Relaxed structures from a DFT study of a free-standing 0.44 nm thick (11-20) film of TaN (P-6m2); 3 atomic layers

They can include metastable forms, forms that only their symmetry keeps from distorting, and reference structures, such as a clean host or a free molecule. Many lattices were held, and may come from another functional.

A film (3 N and 3 Ta atoms), relaxed in PBEsol:
6
Lattice="2.8862 0 0 0 5.0874 0 0 0 17.9" pbc="T T F"
N 1.443 3.491 7.622
Ta 0 4.967 7.574
N 1.443 0.866 8.95
Ta 0 2.566 8.95
N 1.443 3.491 10.278
Ta 0 4.967 10.326

A film (3 N and 3 Ta atoms), relaxed in r2SCAN:
6
Lattice="2.8862 0 0 0 5.0874 0 0 0 17.9" pbc="T T F"
N 1.443 3.487 7.606
Ta 0 4.964 7.552
N 1.443 0.876 8.95
Ta 0 2.571 8.95
N 1.443 3.487 10.294
Ta 0 4.964 10.348

A film (3 N and 3 Ta atoms, net moment 2 μB), relaxed in r2SCAN:
6
Lattice="2.8862 0 0 0 5.0874 0 0 0 17.9" pbc="T T F"
Ta 0 4.963 7.549
N 1.443 3.484 7.602
N 1.443 0.87 8.95
Ta 0 2.586 8.95
N 1.443 3.484 10.298
Ta 0 4.963 10.351
